Relaxed structures: P-3m1 PtSe2(0001) on Fdd2 Sr3P4(010)

10 cells of PtSe2(0001) on 3 of Sr3P4(010), with [1-210] along [101]; the film is strained by +4.9% and −1.1% in the plane and −2.5% along its normal. The learned potential PET-MAD placed the film on the substrate, for up to three pairs of terminations. DFT then relaxed up to 6 Å on each side of the interface, with the rest of the substrate held and the rest of the film rigid, and the same atoms of each slab alone.

The interface (72 P, 30 Pt, 60 Se and 54 Sr atoms), relaxed in r2SCAN+rVV10:
216
Lattice="2.9185 7.1356 0 -14.5926 7.1356 0 0 0 53.76" pbc="T T F"
Sr -0.114 0.204 7.027
Sr -8.87 7.34 7.027
Sr -3.033 7.34 7.027
P -11.784 8.416 7.005
P -5.947 8.416 7.005
P -0.11 8.416 7.005
P -4.349 4.746 8.218
P 1.488 4.746 8.218
P -7.268 11.881 8.218
P -4.361 2.476 8.317
P -13.117 9.612 8.317
P -7.279 9.612 8.317
Sr -1.486 3.476 8.505
Sr -10.242 10.611 8.505
Sr -4.405 10.611 8.505
P -8.82 5.839 9.655
P -2.983 5.839 9.655
P -11.738 12.974 9.655
Sr -11.706 7.068 9.766
Sr -5.869 7.068 9.766
Sr -0.032 7.068 9.766
Sr -4.362 3.547 11.249
Sr -13.117 10.682 11.249
Sr -7.28 10.682 11.249
P -1.505 2.248 11.353
P -10.261 9.384 11.353
P -4.424 9.384 11.353
P -11.683 5.984 12.705
P -5.846 5.984 12.705
P -0.009 5.984 12.705
Sr -8.777 7.136 12.686
Sr -2.94 7.136 12.686
Sr 2.897 7.136 12.686
P -11.684 8.287 12.666
P -5.846 8.287 12.666
P -0.009 8.287 12.666
P -4.433 4.876 14.022
P 1.404 4.876 14.022
P -7.352 12.012 14.022
Sr -7.288 3.6 14.104
Sr -1.451 3.6 14.104
Sr -10.207 10.736 14.104
Sr -11.666 7.168 15.607
Sr -5.829 7.168 15.607
Sr 0.008 7.168 15.607
P -0.055 1.308 15.688
P -8.811 8.444 15.688
P -2.974 8.444 15.688
P -1.469 2.417 17.005
Sr -4.4 3.568 17.025
Sr 1.438 3.568 17.025
P -7.306 4.719 17.044
P -1.469 4.719 17.044
P -10.224 9.552 17.005
P -4.387 9.552 17.005
Sr -7.318 10.703 17.025
P -10.224 11.854 17.044
P -11.729 5.827 18.361
P -5.892 5.827 18.361
P -0.055 5.827 18.361
Sr -8.748 7.103 18.443
Sr -2.911 7.103 18.443
Sr -11.666 14.239 18.443
Sr -1.451 3.535 19.946
Sr -10.207 10.671 19.946
Sr -4.37 10.671 19.946
P -4.433 2.259 20.027
P -13.189 9.395 20.027
P -7.352 9.395 20.027
P -0.009 1.151 21.344
P -8.765 8.287 21.344
P -2.928 8.287 21.344
P -8.765 5.984 21.383
P -2.928 5.984 21.383
Sr -11.696 7.136 21.364
Sr -5.859 7.136 21.364
Sr -0.022 7.136 21.364
P -11.683 13.12 21.383
P -7.352 4.876 22.7
P -1.515 4.876 22.7
P -10.27 12.012 22.7
Sr -4.37 3.6 22.782
Sr 1.467 3.6 22.782
Sr -7.288 10.736 22.782
Sr 0.008 0.033 24.285
Sr -8.748 7.168 24.285
Sr -2.911 7.168 24.285
P -11.729 8.444 24.366
P -5.892 8.444 24.366
P -0.055 8.444 24.366
P -4.387 2.417 25.683
Sr -1.481 3.568 25.703
P -4.387 4.719 25.722
P 1.45 4.719 25.722
P -13.143 9.552 25.683
P -7.306 9.552 25.683
Sr -10.237 10.703 25.703
Sr -4.4 10.703 25.703
P -7.306 11.854 25.722
P -8.784 5.824 27.04
P -2.978 5.822 27.046
P -11.738 12.972 27.029
Sr -11.64 7.113 27.085
Sr -0.059 7.119 27.142
Sr -5.774 7.125 27.191
Sr 1.414 3.499 28.541
Sr -4.387 3.53 28.634
P -10.253 9.39 28.631
Sr -7.276 10.669 28.615
P -1.552 2.328 28.746
P -4.398 9.393 28.9
P -11.72 6.086 29.932
Sr 2.864 7.117 29.886
P -0.079 6.03 30.031
P -11.699 8.341 30.009
P -5.874 6.007 30.146
Sr -8.82 7.147 30.099
P -5.885 8.283 30.141
P 0.005 8.307 30.107
Sr -2.906 7.344 30.667
P 1.358 4.874 31.2
Sr -10.382 10.954 31.197
P -7.538 12.091 31.326
P -4.491 4.909 31.431
Sr -1.439 3.579 31.541
Sr -4.631 10.816 31.619
Se -5.442 4.885 33.648
Se -4.071 8.418 33.741
Se -3.19 1.976 33.858
Se 0.535 2.625 33.948
Se -1.728 5.564 33.868
Se 2.01 6.223 33.928
Se -11.744 6.875 33.94
Se -7.997 7.612 33.881
Se -6.523 11.117 34.044
Se -10.288 10.42 34.082
Pt -3.482 4.145 35.096
Pt -5.855 6.973 35.059
Pt -2.033 7.731 35.107
Pt -1.187 1.261 35.235
Pt 0.273 4.826 35.206
Pt -9.675 6.184 35.222
Pt -12.015 9.029 35.274
Pt -8.234 9.721 35.289
Pt -4.448 10.461 35.261
Pt -10.537 12.629 35.261
Se -3.797 6.33 36.329
Se -5.216 2.746 36.354
Se -7.52 5.496 36.359
Se -0.016 7.002 36.441
Se -1.49 3.478 36.475
Se -13.753 7.651 36.488
Se -9.968 8.302 36.516
Se -6.216 8.966 36.545
Se -12.303 11.258 36.527
Se -8.463 11.92 36.538
Se -3.159 2.051 38.987
Se 0.635 2.765 38.987
Se -5.494 4.906 38.987
Se -1.7 5.619 38.987
Se 2.094 6.333 38.987
Se -11.623 7.046 38.987
Se -7.829 7.76 38.987
Se -4.035 8.473 38.987
Se -10.163 10.614 38.987
Se -6.369 11.328 38.987
Pt -1.096 1.355 40.255
Pt -3.431 4.209 40.255
Pt 0.363 4.922 40.255
Pt -9.56 6.349 40.255
Pt -5.766 7.063 40.255
Pt -1.971 7.777 40.255
Pt -11.894 9.204 40.255
Pt -8.1 9.917 40.255
Pt -4.306 10.631 40.255
Pt -10.435 12.771 40.255
Se -5.162 2.799 41.522
Se -1.368 3.513 41.522
Se -7.497 5.653 41.522
Se -3.702 6.367 41.522
Se 0.092 7.08 41.522
Se -13.625 7.794 41.522
Se -9.831 8.508 41.522
Se -6.037 9.221 41.522
Se -12.166 11.362 41.522
Se -8.372 12.075 41.522
Se -3.028 2.167 44.174
Se 0.766 2.881 44.174
Se -5.363 5.021 44.174
Se -1.569 5.735 44.174
Se 2.225 6.449 44.174
Se -11.492 7.162 44.174
Se -7.698 7.876 44.174
Se -3.904 8.589 44.174
Se -10.033 10.73 44.174
Se -6.238 11.444 44.174
Pt -0.962 1.475 45.427
Pt -7.091 3.615 45.427
Pt -3.297 4.329 45.427
Pt 0.497 5.042 45.427
Pt -9.426 6.47 45.427
Pt -5.631 7.183 45.427
Pt -1.837 7.897 45.427
Pt -11.76 9.324 45.427
Pt -7.966 10.037 45.427
Pt -10.301 12.892 45.427
Se -5.022 2.923 46.698
Se -1.228 3.637 46.698
Se -7.357 5.778 46.698
Se -3.563 6.491 46.698
Se 0.231 7.205 46.698
Se -13.486 7.918 46.698
Se -9.692 8.632 46.698
Se -5.898 9.345 46.698
Se -12.027 11.486 46.698
Se -8.233 12.2 46.698

The strained slab of P-3m1 PtSe2(0001) alone (30 Pt and 60 Se atoms), relaxed in r2SCAN+rVV10:
90
Lattice="2.9185 7.1356 0 -14.5926 7.1356 0 0 0 25.92" pbc="T T F"
Se -3.25 1.946 6.518
Se 0.543 2.659 6.518
Se -5.585 4.8 6.518
Se -1.792 5.514 6.518
Se 2.003 6.227 6.518
Se -11.715 6.941 6.518
Se -7.92 7.654 6.518
Se -4.126 8.368 6.518
Se -10.255 10.508 6.518
Se -6.462 11.222 6.518
Pt -1.182 1.254 7.79
Pt -3.517 4.108 7.789
Pt 0.277 4.821 7.789
Pt -9.646 6.248 7.789
Pt -5.852 6.962 7.789
Pt -2.058 7.676 7.789
Pt -11.982 9.103 7.789
Pt -8.187 9.816 7.79
Pt -4.393 10.53 7.789
Pt -10.522 12.67 7.789
Se -5.245 2.703 9.043
Se -1.451 3.416 9.043
Se -7.58 5.557 9.042
Se -3.786 6.27 9.042
Se 0.008 6.983 9.042
Se -13.709 7.696 9.043
Se -9.915 8.411 9.042
Se -6.121 9.124 9.042
Se -12.25 11.265 9.043
Se -8.456 11.978 9.043
Se -3.11 2.071 11.691
Se 0.684 2.784 11.691
Se -5.445 4.925 11.691
Se -1.651 5.639 11.691
Se 2.143 6.352 11.691
Se -11.574 7.066 11.691
Se -7.78 7.779 11.691
Se -3.986 8.493 11.691
Se -10.115 10.633 11.691
Se -6.321 11.347 11.691
Pt -1.047 1.374 12.959
Pt -7.176 3.515 12.959
Pt -3.382 4.228 12.959
Pt 0.412 4.942 12.959
Pt -9.511 6.369 12.959
Pt -5.717 7.082 12.959
Pt -1.923 7.796 12.959
Pt -11.846 9.223 12.959
Pt -8.052 9.937 12.959
Pt -10.387 12.791 12.959
Se -5.113 2.818 14.227
Se -1.319 3.532 14.227
Se -7.448 5.673 14.227
Se -3.654 6.386 14.227
Se 0.14 7.1 14.227
Se -13.577 7.813 14.227
Se -9.783 8.527 14.227
Se -5.989 9.24 14.227
Se -12.118 11.381 14.227
Se -8.323 12.095 14.227
Se -2.98 2.187 16.879
Se 0.815 2.9 16.879
Se -5.314 5.041 16.879
Se -1.52 5.754 16.879
Se 2.274 6.468 16.879
Se -11.443 7.181 16.879
Se -7.649 7.895 16.879
Se -3.855 8.609 16.879
Se -9.984 10.749 16.879
Se -6.19 11.463 16.879
Pt -0.913 1.494 18.131
Pt -7.042 3.635 18.131
Pt -3.248 4.348 18.131
Pt 0.546 5.062 18.131
Pt -9.377 6.489 18.131
Pt -5.583 7.202 18.131
Pt -1.789 7.916 18.131
Pt -11.712 9.343 18.131
Pt -7.918 10.057 18.131
Pt -10.253 12.911 18.131
Se -4.974 2.943 19.402
Se -1.18 3.656 19.402
Se -7.308 5.797 19.402
Se -3.514 6.511 19.402
Se 0.28 7.224 19.402
Se -13.437 7.938 19.402
Se -9.643 8.651 19.402
Se -5.849 9.365 19.402
Se -11.978 11.506 19.402
Se -8.184 12.219 19.402
